Relaxed structures from a DFT study of AlMe2Cl adsorbed on a free monolayer of h-BN

They can include metastable forms and reference structures, such as a clean host or a free molecule. Learned potentials proposed many of the starting structures, and made any amorphous part.

A slab (AlB25C2ClH6N25), relaxed in r2SCAN+rVV10 with the first atom held:
60
Lattice="12.5026 0 0 -6.2513 10.8276 0 0 0 21" pbc="T T F"
B 0 1.444 5.028
N 1.249 0.722 5.04
N 6.25 0.721 5.05
N 8.751 0.721 5.045
N 11.252 0.723 5.023
B 7.5 1.443 5.05
B 10.002 1.443 5.039
N 0.001 2.891 5.022
N 7.5 2.887 5.046
N 10.003 2.888 5.046
B 6.25 3.609 5.046
N 6.249 5.053 5.033
N 8.751 5.053 5.048
B 5 5.775 5.042
B 7.5 5.775 5.042
N 7.5 7.218 5.042
B -3.753 7.94 5.047
B -1.253 7.94 5.048
B 6.251 7.941 5.044
N -3.752 9.383 5.042
N -1.251 9.382 5.039
N 6.25 9.383 5.037
B -5.002 10.106 5.041
B -2.503 10.105 5.044
B 5.001 10.107 5.038
N 3.749 0.721 5.05
B 2.498 1.44 5.065
B 4.999 1.442 5.056
N 2.497 2.888 5.104
N 4.998 2.887 5.057
B -1.251 3.606 5.071
B 3.75 3.608 5.08
B 8.751 3.608 5.05
N -1.249 5.053 5.108
N 3.746 5.053 5.054
B -2.504 5.775 5.069
N -2.502 7.217 5.054
N 0 7.214 5.063
N 2.498 7.215 5.115
N 4.999 7.217 5.051
B 1.247 7.94 5.086
B 3.752 7.941 5.069
N 1.249 9.381 5.061
N 3.75 9.383 5.05
B -0.002 10.105 5.051
B 2.5 10.105 5.055
B 1.245 3.588 5.178
B -0.017 5.784 5.187
B 2.516 5.779 5.184
N 1.249 5.051 5.409
Al 1.292 5.139 7.755
H 3.672 6.206 7.797
H -0.954 6.469 7.799
H 3.792 4.443 7.875
H 0.417 7.581 7.902
Cl 0.502 3.195 8.211
C 3.19 5.303 8.179
C 0.06 6.589 8.19
H 3.251 5.355 9.273
H -0.03 6.59 9.283

A slab (AlB25C2ClH6N25), relaxed in r2SCAN+rVV10 with the first atom held:
60
Lattice="12.5026 0 0 -6.2513 10.8276 0 0 0 21" pbc="T T F"
B 0 1.444 5.028
N 3.752 0.718 5.037
N 6.252 0.721 5.026
N 8.753 0.722 5.021
N 11.253 0.721 5.023
B 5.003 1.443 5.026
B 7.503 1.444 5.024
B 10.003 1.444 5.021
N 0.001 2.886 5.021
N 2.502 2.885 5.038
N 5.002 2.886 5.022
N 7.503 2.887 5.023
N 10.003 2.887 5.021
B -1.249 3.608 5.025
B 1.252 3.608 5.038
B 3.751 3.607 5.038
B 6.252 3.608 5.028
B 8.753 3.608 5.028
N -1.25 5.053 5.033
N 1.251 5.052 5.041
N 3.752 5.052 5.042
N 6.253 5.053 5.037
N 8.753 5.053 5.039
B -2.5 5.772 5.044
B 0.001 5.774 5.045
B 2.502 5.774 5.047
B 5.002 5.774 5.046
B 7.503 5.772 5.05
N 2.502 7.219 5.045
B 1.251 7.94 5.046
B 3.752 7.94 5.044
N 1.251 9.384 5.033
N 3.753 9.384 5.028
B 0.003 10.108 5.04
B 2.502 10.106 5.027
B 5.001 10.107 5.032
N 1.251 0.718 5.051
B 2.502 1.444 5.063
N -2.502 7.221 5.075
N -0.001 7.219 5.053
N 5.004 7.219 5.052
N 7.506 7.22 5.084
B -1.248 7.94 5.078
B 6.251 7.941 5.077
N -1.252 9.385 5.074
N 6.255 9.385 5.062
B -3.749 7.926 5.168
B -5.014 10.116 5.155
B -2.486 10.117 5.155
N -3.75 9.387 5.379
H -1.22 8.814 7.843
Al -3.763 9.341 7.811
H -2.148 7.31 7.919
H 6.821 7.587 7.851
H 6.147 9.223 7.9
Cl 2.636 0.621 8.191
C -2.133 8.357 8.23
C 6.984 8.601 8.225
H -2.04 8.36 9.322
H 6.921 8.543 9.318

The free adsorbate (AlC2ClH6), relaxed in r2SCAN+rVV10:
10
AlC2ClH6
Al -0.22 -0.552 -0.034
C -1.491 0.908 0.03
H -2.221 0.83 -0.78
H -1.018 1.89 -0.037
H -2.065 0.879 0.96
C 1.711 -0.391 -0.032
H 2.05 0.509 -0.55
H 2.201 -1.255 -0.484
H 2.082 -0.317 0.995
Cl -1.03 -2.501 -0.069
